Relaxed structures from a DFT study of Cr on Mo's site at the 1/2⟨111⟩ screw dislocation in Mo (Im-3m)

They can include metastable forms and reference structures, such as a clean host or a free molecule. Learned potentials proposed many of the starting structures, and made any amorphous part.

The defect in the dipole's cell (CrMo692), relaxed in PBEsol with the first 510 atoms held:
693
Lattice="26.8772 -24.396 1.3538 26.8772 24.396 -1.3538 0 0 8.1315" pbc="T T T"
Mo 27.551 21.079 -1.038
Mo 37.763 12.198 -0.619
Mo 14.741 12.197 -0.55
Mo 18.612 9.994 -0.378
Mo 33.944 9.976 -0.445
Mo 18.611 14.401 -0.379
Mo 33.944 14.419 -0.445
Mo 18.619 5.584 -0.28
Mo 22.465 7.778 -0.258
Mo 30.125 7.75 -0.296
Mo 26.304 9.98 -0.275
Mo 22.466 12.197 -0.3
Mo 30.128 12.197 -0.337
Mo 26.304 14.414 -0.275
Mo 22.464 16.616 -0.258
Mo 30.125 16.645 -0.294
Mo 30.104 3.303 -0.164
Mo 26.291 5.543 -0.197
Mo 26.291 18.851 -0.195
Mo 30.104 21.093 -0.162
Mo 18.591 1.157 -0.052
Mo 9.552 3.385 -0.087
Mo 22.445 3.35 -0.132
Mo 44.13 5.527 -0.096
Mo 26.25 1.105 -0.048
Mo 26.25 23.29 -0.046
Mo 40.315 3.336 0.076
Mo 9.573 7.785 0.066
Mo 33.864 -3.379 0.217
Mo 18.54 -3.298 0.217
Mo 37.721 -1.165 0.218
Mo 14.756 -1.093 0.219
Mo 40.31 7.77 0.152
Mo 46.767 -3.369 0.291
Mo 13.46 5.582 0.335
Mo 13.452 9.99 0.295
Mo 36.489 9.981 0.348
Mo 36.489 14.414 0.348
Mo 42.921 -1.168 0.367
Mo 4.481 -1.073 0.375
Mo 50.574 -1.123 0.409
Mo 36.49 5.544 0.408
Mo 14.707 -5.544 0.492
Mo 46.715 1.072 0.525
Mo 8.275 1.167 0.533
Mo 17.328 7.789 0.514
Mo 32.672 7.75 0.537
Mo 17.321 12.197 0.467
Mo 32.672 12.197 0.495
Mo 32.671 16.646 0.538
Mo 37.745 -9.991 0.606
Mo 37.737 -5.582 0.565
Mo 21.183 9.991 0.593
Mo 28.854 9.975 0.601
Mo 25.027 12.197 0.622
Mo 21.183 14.403 0.593
Mo 28.854 14.42 0.602
Mo 10.887 -7.77 0.749
Mo 36.44 1.092 0.681
Mo 13.476 1.164 0.683
Mo 32.656 3.297 0.683
Mo 17.332 3.379 0.684
Mo 28.844 5.531 0.683
Mo 21.181 5.573 0.682
Mo 25.023 7.767 0.661
Mo 25.022 16.627 0.661
Mo 21.18 18.821 0.681
Mo 28.843 18.864 0.685
Mo 41.624 -7.786 0.834
Mo 10.882 -3.336 0.824
Mo 28.804 1.088 0.845
Mo 24.998 3.333 0.777
Mo 42.866 3.307 0.773
Mo 8.274 5.585 0.841
Mo 24.997 21.062 0.779
Mo 24.946 -1.106 0.948
Mo 21.143 1.14 0.86
Mo 42.856 7.758 0.922
Mo 7.066 -5.528 0.996
Mo 41.644 -3.385 0.987
Mo 32.605 -1.158 0.952
Mo 17.288 -1.068 1.019
Mo 45.495 -5.585 1.072
Mo 39.037 1.108 1.125
Mo 12.16 3.405 1.129
Mo 39.036 5.555 1.128
Mo 12.16 7.783 1.13
Mo 39.037 9.986 1.128
Mo 49.321 -3.351 1.222
Mo 7.031 -1.067 1.238
Mo 17.254 -5.528 1.26
Mo 36.428 -3.385 1.264
Mo 45.468 -1.158 1.301
Mo 35.217 7.758 1.334
Mo 16.033 9.992 1.327
Mo 35.216 12.198 1.302
Mo 16.033 14.403 1.326
Mo 35.217 16.638 1.335
Mo 36.449 -7.785 1.418
Mo 13.438 -3.337 1.432
Mo 3.176 1.141 1.397
Mo 49.269 1.088 1.41
Mo 16.046 5.584 1.418
Mo 31.4 9.973 1.448
Mo 31.4 14.422 1.449
Mo 13.434 -12.198 1.52
Mo 13.433 -7.771 1.506
Mo 35.207 3.307 1.482
Mo 31.394 5.524 1.536
Mo 19.9 7.787 1.502
Mo 23.747 9.985 1.53
Mo 19.897 12.197 1.456
Mo 27.58 12.197 1.513
Mo 23.747 14.409 1.53
Mo 19.899 16.607 1.502
Mo 31.394 18.871 1.538
Mo 40.328 -9.991 1.648
Mo 41.633 1.091 1.572
Mo 10.846 1.166 1.581
Mo 45.417 3.297 1.571
Mo 6.988 3.379 1.576
Mo 19.891 3.368 1.649
Mo 23.737 5.558 1.61
Mo 27.576 7.757 1.552
Mo 27.576 16.637 1.553
Mo 23.736 18.836 1.611
Mo 40.336 -5.583 1.687
Mo 31.358 1.073 1.729
Mo 16.045 1.166 1.726
Mo 27.551 3.316 1.671
Mo 27.551 21.079 1.672
Mo 27.5 -23.273 1.845
Mo 9.613 -5.544 1.763
Mo 27.5 -1.123 1.845
Mo 23.697 1.122 1.766
Mo 41.583 5.543 1.848
Mo 44.204 -7.79 1.866
Mo 35.151 -1.167 1.885
Mo 19.838 -1.074 1.882
Mo 10.861 5.582 1.923
Mo 41.585 9.981 1.909
Mo 44.208 -3.379 2.035
Mo 5.78 -3.297 2.04
Mo 40.35 -1.167 2.029
Mo 9.564 -1.092 2.039
Mo 15.989 -3.308 2.129
Mo 37.763 7.77 2.105
Mo 37.763 12.198 2.091
Mo 35.15 -5.585 2.193
Mo 1.927 -1.089 2.201
Mo 48.02 -1.142 2.214
Mo 37.759 3.336 2.178
Mo 14.747 7.785 2.193
Mo 14.741 12.197 2.161
Mo 15.98 -7.759 2.277
Mo 51.823 1.105 2.303
Mo 5.729 1.157 2.31
Mo 14.768 3.384 2.347
Mo 18.612 9.994 2.332
Mo 33.944 9.976 2.265
Mo 18.611 14.401 2.332
Mo 33.944 14.419 2.266
Mo 44.165 1.067 2.373
Mo 33.943 5.527 2.351
Mo 18.619 5.584 2.431
Mo 30.125 7.75 2.415
Mo 26.304 9.98 2.436
Mo 22.466 12.197 2.411
Mo 30.128 12.197 2.373
Mo 26.304 14.414 2.436
Mo 30.125 16.645 2.417
Mo 39.037 -12.198 2.483
Mo 12.16 -9.986 2.483
Mo 39.036 -7.784 2.481
Mo 12.16 -5.555 2.483
Mo 39.037 -3.406 2.482
Mo 12.159 -1.109 2.486
Mo 30.104 3.303 2.546
Mo 26.291 5.543 2.514
Mo 22.465 7.778 2.452
Mo 22.464 16.616 2.452
Mo 26.291 18.851 2.515
Mo 30.104 21.093 2.549
Mo 33.908 1.067 2.592
Mo 9.552 3.385 2.624
Mo 22.445 3.35 2.579
Mo 44.13 5.527 2.615
Mo 26.25 1.105 2.663
Mo 18.591 1.157 2.659
Mo 26.25 23.29 2.665
Mo 42.922 -5.586 2.769
Mo 8.331 -3.307 2.838
Mo 22.392 -1.089 2.766
Mo 30.053 -1.141 2.751
Mo 40.315 3.336 2.786
Mo 9.573 7.785 2.777
Mo 33.864 -3.379 2.928
Mo 18.54 -3.298 2.928
Mo 37.721 -1.165 2.929
Mo 14.756 -1.093 2.93
Mo 40.31 7.77 2.862
Mo 46.767 -3.369 3.001
Mo 13.46 5.582 3.046
Mo 13.452 9.99 3.005
Mo 42.921 -1.168 3.078
Mo 4.481 -1.073 3.086
Mo 50.574 -1.123 3.12
Mo 36.49 5.544 3.118
Mo 36.489 9.981 3.058
Mo 36.489 14.414 3.059
Mo 14.707 -5.544 3.203
Mo 46.715 1.072 3.236
Mo 8.275 1.167 3.243
Mo 17.328 7.789 3.224
Mo 32.672 7.75 3.247
Mo 17.321 12.197 3.178
Mo 32.672 12.197 3.205
Mo 32.671 16.646 3.249
Mo 37.745 -14.406 3.317
Mo 14.708 -9.982 3.263
Mo 37.745 -9.991 3.316
Mo 37.737 -5.582 3.276
Mo 21.183 9.991 3.303
Mo 28.854 9.975 3.312
Mo 25.027 12.197 3.332
Mo 21.183 14.403 3.303
Mo 28.854 14.42 3.313
Mo 36.441 1.092 3.392
Mo 13.476 1.164 3.394
Mo 32.656 3.297 3.394
Mo 17.332 3.379 3.394
Mo 28.844 5.531 3.393
Mo 21.181 5.573 3.393
Mo 25.023 7.767 3.371
Mo 25.022 16.627 3.372
Mo 21.18 18.821 3.392
Mo 28.844 18.864 3.396
Mo 10.887 -7.77 3.459
Mo 41.624 -7.786 3.545
Mo 10.882 -3.336 3.535
Mo 24.998 3.333 3.488
Mo 42.866 3.307 3.483
Mo 24.997 21.062 3.489
Mo 21.143 1.14 3.571
Mo 28.804 1.088 3.556
Mo 8.274 5.585 3.552
Mo 42.856 7.758 3.633
Mo 7.066 -5.528 3.707
Mo 41.644 -3.385 3.697
Mo 32.605 -1.158 3.663
Mo 17.288 -1.068 3.73
Mo 24.946 -1.106 3.658
Mo 45.495 -5.585 3.782
Mo 39.037 1.108 3.835
Mo 12.16 3.405 3.839
Mo 39.036 5.555 3.839
Mo 12.16 7.783 3.84
Mo 39.037 9.986 3.839
Mo 49.321 -3.351 3.932
Mo 7.031 -1.067 3.949
Mo 17.254 -5.528 3.97
Mo 36.429 -3.385 3.975
Mo 45.468 -1.158 4.011
Mo 35.217 7.758 4.045
Mo 16.033 9.992 4.037
Mo 35.216 12.198 4.013
Mo 16.033 14.403 4.036
Mo 35.217 16.638 4.045
Mo 36.449 -7.785 4.129
Mo 13.438 -3.337 4.143
Mo 3.176 1.141 4.108
Mo 49.269 1.088 4.12
Mo 16.046 5.584 4.129
Mo 13.434 -12.198 4.23
Mo 13.433 -7.771 4.217
Mo 35.207 3.307 4.193
Mo 31.394 5.524 4.246
Mo 19.9 7.787 4.213
Mo 23.747 9.985 4.24
Mo 31.4 9.973 4.158
Mo 19.897 12.197 4.166
Mo 27.58 12.197 4.223
Mo 23.747 14.409 4.24
Mo 31.4 14.422 4.159
Mo 19.899 16.607 4.212
Mo 31.394 18.871 4.248
Mo 41.633 1.091 4.283
Mo 10.846 1.166 4.292
Mo 45.417 3.297 4.281
Mo 6.988 3.379 4.286
Mo 23.737 5.558 4.321
Mo 27.576 7.757 4.262
Mo 27.576 16.637 4.264
Mo 23.736 18.836 4.321
Mo 40.328 -9.991 4.359
Mo 40.336 -5.583 4.398
Mo 31.358 1.073 4.439
Mo 16.045 1.166 4.437
Mo 27.551 3.316 4.381
Mo 19.891 3.368 4.359
Mo 27.551 21.079 4.383
Mo 9.613 -5.544 4.473
Mo 23.697 1.122 4.476
Mo 27.5 -23.273 4.556
Mo 44.204 -7.79 4.576
Mo 35.151 -1.167 4.596
Mo 19.838 -1.074 4.593
Mo 27.5 -1.123 4.556
Mo 41.583 5.543 4.558
Mo 10.861 5.582 4.634
Mo 41.585 9.981 4.619
Mo 44.209 -3.379 4.746
Mo 40.351 -1.167 4.739
Mo 9.564 -1.092 4.749
Mo 5.78 -3.298 4.751
Mo 15.989 -3.308 4.839
Mo 37.763 7.77 4.815
Mo 37.763 12.198 4.802
Mo 35.15 -5.585 4.903
Mo 1.927 -1.089 4.911
Mo 48.02 -1.142 4.924
Mo 37.759 3.336 4.889
Mo 14.747 7.785 4.903
Mo 14.741 12.197 4.871
Mo 15.98 -7.759 4.987
Mo 51.823 1.105 5.013
Mo 5.729 1.157 5.021
Mo 18.612 9.994 5.043
Mo 33.944 9.976 4.976
Mo 18.611 14.401 5.042
Mo 33.944 14.419 4.976
Mo 44.165 1.067 5.083
Mo 14.768 3.384 5.058
Mo 33.943 5.527 5.062
Mo 18.619 5.584 5.141
Mo 30.125 7.75 5.125
Mo 26.304 9.98 5.146
Mo 22.466 12.197 5.121
Mo 30.128 12.197 5.084
Mo 26.304 14.414 5.146
Mo 30.125 16.645 5.127
Mo 39.037 -12.198 5.193
Mo 12.16 -9.986 5.193
Mo 39.036 -7.784 5.192
Mo 12.16 -5.555 5.193
Mo 39.037 -3.406 5.193
Mo 12.159 -1.109 5.196
Mo 26.291 5.543 5.224
Mo 22.465 7.778 5.163
Mo 22.464 16.616 5.163
Mo 26.291 18.851 5.226
Mo 33.908 1.067 5.302
Mo 30.104 3.303 5.257
Mo 9.552 3.385 5.334
Mo 22.445 3.35 5.289
Mo 44.13 5.527 5.325
Mo 30.104 21.093 5.259
Mo 26.25 1.105 5.373
Mo 18.591 1.157 5.369
Mo 26.25 23.29 5.375
Mo 42.922 -5.586 5.48
Mo 8.331 -3.307 5.549
Mo 22.392 -1.089 5.476
Mo 30.053 -1.141 5.462
Mo 40.315 3.336 5.497
Mo 9.573 7.785 5.487
Mo 33.864 -3.379 5.638
Mo 18.54 -3.298 5.638
Mo 37.721 -1.164 5.639
Mo 14.756 -1.093 5.64
Mo 40.31 7.77 5.573
Mo 46.767 -3.369 5.712
Mo 13.452 9.99 5.716
Mo 42.921 -1.168 5.788
Mo 4.481 -1.073 5.796
Mo 50.574 -1.123 5.83
Mo 36.49 5.544 5.829
Mo 13.46 5.582 5.756
Mo 36.489 9.981 5.769
Mo 36.489 14.414 5.769
Mo 14.707 -5.544 5.913
Mo 46.715 1.072 5.946
Mo 17.328 7.789 5.935
Mo 17.321 12.197 5.888
Mo 32.672 12.197 5.916
Mo 37.745 -14.406 6.027
Mo 14.708 -9.982 5.973
Mo 37.745 -9.991 6.027
Mo 37.737 -5.582 5.986
Mo 8.275 1.167 5.954
Mo 32.672 7.75 5.958
Mo 21.183 9.991 6.014
Mo 28.854 9.975 6.022
Mo 25.027 12.197 6.043
Mo 21.183 14.403 6.014
Mo 28.854 14.42 6.024
Mo 32.671 16.646 5.96
Mo 36.44 1.092 6.102
Mo 13.476 1.164 6.105
Mo 32.656 3.297 6.104
Mo 17.332 3.379 6.105
Mo 28.844 5.531 6.104
Mo 21.181 5.573 6.103
Mo 25.023 7.767 6.082
Mo 25.022 16.627 6.083
Mo 21.18 18.821 6.103
Mo 28.844 18.864 6.107
Mo 10.887 -7.77 6.17
Mo 10.882 -3.336 6.245
Mo 24.998 3.333 6.198
Mo 42.866 3.307 6.194
Mo 24.997 21.062 6.2
Mo 41.624 -7.786 6.255
Mo 21.143 1.14 6.281
Mo 28.804 1.088 6.266
Mo 8.274 5.585 6.262
Mo 42.856 7.758 6.343
Mo 7.066 -5.528 6.417
Mo 41.644 -3.385 6.408
Mo 32.605 -1.158 6.374
Mo 17.288 -1.068 6.44
Mo 24.946 -1.106 6.369
Mo 45.495 -5.585 6.493
Mo 39.037 1.108 6.546
Mo 39.036 5.555 6.55
Mo 39.037 9.986 6.549
Mo 49.321 -3.351 6.643
Mo 12.16 3.405 6.55
Mo 12.16 7.783 6.551
Mo 17.254 -5.528 6.681
Mo 36.428 -3.385 6.685
Mo 45.468 -1.158 6.722
Mo 7.031 -1.067 6.659
Mo 16.033 9.992 6.748
Mo 35.216 12.198 6.724
Mo 16.033 14.403 6.747
Mo 36.449 -7.785 6.839
Mo 3.176 1.141 6.819
Mo 49.269 1.088 6.83
Mo 16.046 5.584 6.839
Mo 35.217 7.758 6.756
Mo 35.217 16.638 6.756
Mo 13.434 -12.198 6.941
Mo 13.433 -7.771 6.927
Mo 13.438 -3.337 6.854
Mo 35.207 3.307 6.903
Mo 19.9 7.787 6.924
Mo 31.4 9.973 6.869
Mo 19.897 12.197 6.877
Mo 27.58 12.197 6.934
Mo 31.4 14.422 6.87
Mo 19.899 16.607 6.923
Mo 41.633 1.091 6.994
Mo 10.846 1.166 7.003
Mo 45.417 3.297 6.992
Mo 6.988 3.379 6.997
Mo 31.394 5.524 6.957
Mo 23.737 5.558 7.032
Mo 27.576 7.757 6.973
Mo 23.747 9.985 6.951
Mo 23.747 14.409 6.951
Mo 27.576 16.637 6.974
Mo 23.736 18.836 7.032
Mo 31.394 18.871 6.959
Mo 40.328 -9.991 7.069
Mo 40.336 -5.583 7.108
Mo 31.358 1.073 7.149
Mo 16.045 1.166 7.148
Mo 27.551 3.316 7.092
Mo 19.891 3.368 7.07
Mo 9.613 -5.544 7.184
Mo 23.697 1.122 7.187
Mo 27.5 -23.273 7.266
Mo 44.204 -7.79 7.287
Mo 35.152 -1.167 7.306
Mo 19.838 -1.074 7.304
Mo 27.5 -1.123 7.266
Mo 41.583 5.543 7.269
Mo 10.861 5.582 7.345
Mo 41.585 9.981 7.329
Mo 40.351 -1.167 7.449
Mo 44.209 -3.379 7.457
Mo 5.78 -3.297 7.462
Mo 15.989 -3.308 7.55
Mo 9.564 -1.092 7.46
Mo 37.763 7.77 7.526
Mo 35.15 -5.585 7.614
Mo 1.927 -1.089 7.622
Mo 48.02 -1.142 7.634
Mo 37.759 3.336 7.599
Mo 14.747 7.785 7.614
Mo 15.98 -7.759 7.698
Mo 51.823 1.105 7.724
Mo 5.729 1.157 7.732
Mo 44.165 1.067 7.793
Mo 14.768 3.384 7.769
Mo 33.943 5.527 7.772
Mo 39.037 -12.198 7.903
Mo 12.16 -9.986 7.904
Mo 39.036 -7.784 7.902
Mo 12.16 -5.555 7.904
Mo 39.037 -3.406 7.904
Mo 12.159 -1.109 7.907
Mo 33.908 1.067 8.012
Mo 42.922 -5.586 8.191
Mo 22.392 -1.089 8.187
Mo 30.053 -1.141 8.172
Mo 8.33 -3.307 8.26
Mo 37.745 -14.406 8.737
Mo 14.708 -9.982 8.684
Mo 4.429 3.37 0.609
Mo 46.681 5.526 0.719
Mo 28.751 -3.352 1.032
Mo 24.906 -18.848 1.096
Mo 24.906 -5.548 1.098
Mo 21.093 -3.306 1.065
Mo 32.577 -18.81 1.182
Mo 21.074 -16.643 1.195
Mo 28.729 -16.612 1.159
Mo 24.902 -14.398 1.186
Mo 21.076 -12.198 1.238
Mo 28.71 -12.198 1.211
Mo 24.902 -9.997 1.186
Mo 21.074 -7.753 1.197
Mo 28.728 -7.785 1.159
Mo 32.576 -5.586 1.18
Mo 17.255 -14.419 1.344
Mo 32.581 -14.401 1.279
Mo 17.255 -9.978 1.345
Mo 32.581 -9.996 1.279
Mo 36.454 -12.198 1.45
Mo 23.646 -21.078 1.939
Mo 23.646 -3.319 1.941
Mo 27.459 -18.833 2
Mo 27.459 -5.564 2.001
Mo 31.305 -3.37 1.962
Mo 23.625 -16.631 2.06
Mo 31.294 -16.605 2.109
Mo 27.435 -14.385 2.091
Mo 23.646 -12.198 2.107
Mo 27.435 -10.011 2.091
Mo 23.624 -7.765 2.062
Mo 31.293 -7.79 2.109
Mo 19.804 -5.527 2.075
Mo 19.801 -14.421 2.162
Mo 31.292 -12.198 2.157
Mo 19.801 -9.975 2.163
Mo 35.162 -14.403 2.285
Mo 15.983 -12.198 2.308
Mo 35.162 -9.993 2.284
Mo 47.97 3.304 2.419
Mo 26.199 -21.06 2.832
Mo 26.198 -3.336 2.834
Mo 22.355 -18.862 2.926
Mo 30.015 -18.819 2.929
Mo 30.014 -5.577 2.928
Mo 22.354 -5.535 2.929
Mo 26.174 -16.618 2.95
Mo 22.351 -14.415 3.009
Mo 30.005 -14.399 3.018
Cr 26.168 -12.198 2.99
Mo 22.351 -9.981 3.01
Mo 30.004 -9.997 3.018
Mo 26.174 -7.778 2.951
Mo 18.527 -16.646 3.072
Mo 33.868 -16.605 3.099
Mo 18.529 -12.198 3.116
Mo 33.872 -12.198 3.144
Mo 18.527 -7.752 3.074
Mo 33.867 -7.791 3.097
Mo 4.429 3.37 3.32
Mo 46.681 5.526 3.43
Mo 28.752 -21.044 3.743
Mo 28.751 -3.352 3.743
Mo 24.906 -18.848 3.807
Mo 24.906 -5.549 3.808
Mo 21.093 -3.305 3.776
Mo 32.577 -18.81 3.892
Mo 21.074 -16.643 3.905
Mo 28.728 -16.61 3.868
Mo 24.907 -14.391 3.878
Mo 21.077 -12.198 3.946
Mo 28.704 -12.198 3.903
Mo 24.907 -10.005 3.879
Mo 21.075 -7.753 3.907
Mo 28.728 -7.786 3.868
Mo 32.576 -5.586 3.89
Mo 32.581 -14.401 3.99
Mo 32.581 -9.996 3.989
Mo 17.255 -14.42 4.055
Mo 17.255 -9.978 4.056
Mo 36.454 -12.198 4.161
Mo 23.646 -21.078 4.649
Mo 27.459 -18.833 4.71
Mo 27.459 -5.563 4.711
Mo 31.305 -3.37 4.673
Mo 23.646 -3.319 4.651
Mo 23.624 -16.632 4.769
Mo 31.294 -16.605 4.819
Mo 27.439 -14.392 4.782
Mo 23.635 -12.198 4.799
Mo 27.439 -10.003 4.782
Mo 23.624 -7.764 4.771
Mo 31.294 -7.79 4.819
Mo 19.804 -5.527 4.786
Mo 19.8 -14.421 4.872
Mo 31.294 -12.198 4.866
Mo 19.801 -9.975 4.873
Mo 35.162 -14.403 4.996
Mo 15.983 -12.198 5.019
Mo 35.162 -9.994 4.995
Mo 47.97 3.304 5.13
Mo 26.199 -21.06 5.543
Mo 26.198 -3.336 5.544
Mo 22.355 -18.861 5.637
Mo 30.015 -18.818 5.639
Mo 30.014 -5.578 5.639
Mo 22.355 -5.535 5.639
Mo 26.173 -16.62 5.659
Mo 22.35 -14.417 5.718
Mo 30.007 -14.4 5.727
Mo 26.17 -12.198 5.676
Mo 22.35 -9.979 5.719
Mo 30.007 -9.996 5.727
Mo 26.173 -7.775 5.66
Mo 18.527 -16.646 5.783
Mo 33.868 -16.605 5.809
Mo 18.529 -12.198 5.826
Mo 18.527 -7.752 5.785
Mo 33.867 -7.791 5.807
Mo 33.872 -12.198 5.855
Mo 4.429 3.37 6.03
Mo 46.681 5.526 6.14
Mo 28.752 -21.043 6.454
Mo 24.906 -18.848 6.517
Mo 24.906 -5.549 6.519
Mo 28.751 -3.352 6.453
Mo 21.093 -3.306 6.486
Mo 32.577 -18.81 6.603
Mo 21.074 -16.643 6.616
Mo 28.728 -16.61 6.578
Mo 24.897 -14.407 6.595
Mo 28.722 -12.198 6.62
Mo 24.897 -9.988 6.596
Mo 21.075 -7.753 6.618
Mo 28.727 -7.786 6.578
Mo 32.577 -5.586 6.601
Mo 32.581 -14.4 6.7
Mo 21.077 -12.198 6.656
Mo 32.581 -9.996 6.7
Mo 17.255 -14.419 6.766
Mo 17.255 -9.978 6.766
Mo 36.454 -12.198 6.871
Mo 23.646 -21.078 7.36
Mo 27.459 -18.832 7.421
Mo 27.459 -5.564 7.422
Mo 31.305 -3.37 7.383
Mo 23.646 -3.319 7.362
Mo 23.625 -16.631 7.481
Mo 31.294 -16.605 7.53
Mo 27.445 -14.402 7.504
Mo 23.625 -12.198 7.521
Mo 27.445 -9.994 7.505
Mo 23.624 -7.765 7.483
Mo 31.293 -7.791 7.53
Mo 19.804 -5.527 7.497
Mo 19.801 -14.421 7.583
Mo 31.291 -12.198 7.578
Mo 19.801 -9.975 7.584
Mo 35.162 -14.403 7.706
Mo 15.983 -12.198 7.729
Mo 35.162 -9.993 7.705
Mo 47.97 3.304 7.84
Mo 26.199 -21.06 8.253
Mo 22.355 -18.862 8.348
Mo 30.014 -5.578 8.349
Mo 22.354 -5.535 8.35
Mo 26.198 -3.336 8.255
Mo 30.014 -18.818 8.35
Mo 26.175 -16.62 8.373
Mo 22.349 -14.416 8.432
Mo 30.006 -14.401 8.441
Mo 26.17 -12.198 8.435
Mo 22.349 -9.98 8.433
Mo 30.006 -9.995 8.441
Mo 26.174 -7.775 8.374
Mo 18.527 -16.646 8.493
Mo 33.868 -16.605 8.52
Mo 18.53 -12.198 8.537
Mo 18.527 -7.752 8.495
Mo 33.867 -7.791 8.518
Mo 33.872 -12.198 8.565
Mo 28.752 -21.044 9.164
